Relaxed structures: Ni(001) on Ti-ended PbTiO3(100) (tetragonal perovskite structure)

The metal film is strained to fit the substrate, and the learned potential PET-MAD placed it. DFT then relaxed the substrate's upper half and the film's two nearest planes, with the rest of the film rigid.

The substrate's slab alone (45 O, 15 Pb and 15 Ti atoms), relaxed in r2SCAN+rVV10:
75
Lattice="3.8744 4.215 0 -11.6231 8.43 0 0 0 27.7428" pbc="T T F"
O -1.937 2.619 5.501
O 1.937 2.619 5.501
Pb -3.878 3.999 5.5
Pb -0.003 3.999 5.5
O -5.811 6.834 5.501
O -1.937 6.834 5.501
Pb -7.752 8.214 5.5
Pb -3.878 8.214 5.5
O -5.811 11.049 5.501
Pb -7.752 12.429 5.5
Ti -1.937 2.232 7.343
Ti 1.937 2.232 7.343
O -5.81 4.669 7.339
O -1.935 4.669 7.339
O 1.939 4.669 7.339
Ti -5.812 6.447 7.343
Ti -1.937 6.447 7.343
O -9.684 8.884 7.339
O -5.81 8.884 7.339
Ti -5.812 10.662 7.343
O 0 2.63 7.377
O -7.748 6.845 7.377
O -3.874 6.845 7.377
O 0 6.845 7.377
O -7.748 11.06 7.377
O -1.937 2.609 9.332
O 1.937 2.609 9.332
Pb -3.874 4.192 9.332
Pb 0 4.192 9.332
O -5.811 6.824 9.332
O -1.937 6.824 9.332
Pb -7.749 8.407 9.332
Pb -3.874 8.407 9.332
O -5.811 11.039 9.332
Pb -7.749 12.622 9.332
Ti -1.937 2.259 11.228
Ti 1.937 2.259 11.228
Ti -5.811 6.474 11.228
Ti -1.937 6.474 11.228
Ti -5.811 10.689 11.228
O 0 2.619 11.263
O -5.811 4.713 11.259
O -1.937 4.713 11.259
O 1.937 4.713 11.259
O -7.749 6.834 11.263
O -3.874 6.834 11.263
O 0 6.834 11.263
O -9.686 8.928 11.259
O -5.811 8.928 11.259
O -7.749 11.049 11.263
O -1.937 2.589 13.215
O 1.937 2.589 13.215
O -5.811 6.804 13.215
O -1.937 6.804 13.215
O -5.811 11.019 13.215
Pb 0 0.068 13.357
Pb -3.874 4.283 13.357
Pb 0 4.283 13.357
Pb -7.749 8.498 13.357
Pb -3.874 8.498 13.357
Ti -1.937 2.283 15.017
Ti 1.937 2.283 15.017
Ti -5.811 6.498 15.017
Ti -1.937 6.498 15.017
Ti -5.811 10.713 15.017
O -5.811 4.742 15.071
O -1.937 4.742 15.071
O 1.937 4.742 15.071
O -9.686 8.957 15.071
O -5.811 8.957 15.071
O 0 2.6 15.217
O -7.749 6.815 15.217
O -3.874 6.815 15.217
O 0 6.815 15.217
O -7.749 11.03 15.217

The strained film alone (52 Ni atoms), relaxed in r2SCAN+rVV10:
52
Lattice="3.8744 4.215 0 -11.6231 8.43 0 0 0 27.7428" pbc="T T F"
Ni 0.143 2.37 17.657
Ni 2.527 3.342 17.657
Ni -3.135 3.667 17.657
Ni -0.751 4.639 17.657
Ni -6.414 4.964 17.657
Ni 1.633 5.612 17.657
Ni -4.029 5.936 17.657
Ni -1.645 6.909 17.657
Ni -7.308 7.233 17.657
Ni -4.923 8.206 17.657
Ni -10.586 8.53 17.657
Ni -8.202 9.503 17.657
Ni -5.817 10.476 17.657
Ni -0.602 0.748 19.274
Ni -1.496 3.018 19.274
Ni 0.888 3.991 19.274
Ni -4.774 4.315 19.274
Ni -2.39 5.288 19.274
Ni -0.006 6.26 19.274
Ni -5.669 6.585 19.274
Ni -3.284 7.557 19.274
Ni -8.947 7.881 19.274
Ni -6.563 8.854 19.274
Ni -4.178 9.827 19.274
Ni -9.841 10.151 19.274
Ni -7.457 11.124 19.274
Ni 0.142 2.368 20.994
Ni 2.526 3.341 20.994
Ni -3.137 3.665 20.994
Ni -0.752 4.638 20.994
Ni -6.415 4.962 20.994
Ni 1.632 5.611 20.994
Ni -4.031 5.935 20.994
Ni -1.647 6.908 20.994
Ni -7.309 7.232 20.994
Ni -4.925 8.204 20.994
Ni -10.587 8.529 20.994
Ni -8.203 9.501 20.994
Ni -5.819 10.474 20.994
Ni -0.603 0.747 22.727
Ni -1.498 3.017 22.727
Ni 0.887 3.989 22.727
Ni -4.776 4.314 22.727
Ni -2.392 5.286 22.727
Ni -0.007 6.259 22.727
Ni -5.67 6.583 22.727
Ni -3.286 7.556 22.727
Ni -8.948 7.88 22.727
Ni -6.564 8.853 22.727
Ni -4.18 9.826 22.727
Ni -9.842 10.15 22.727
Ni -7.458 11.122 22.727
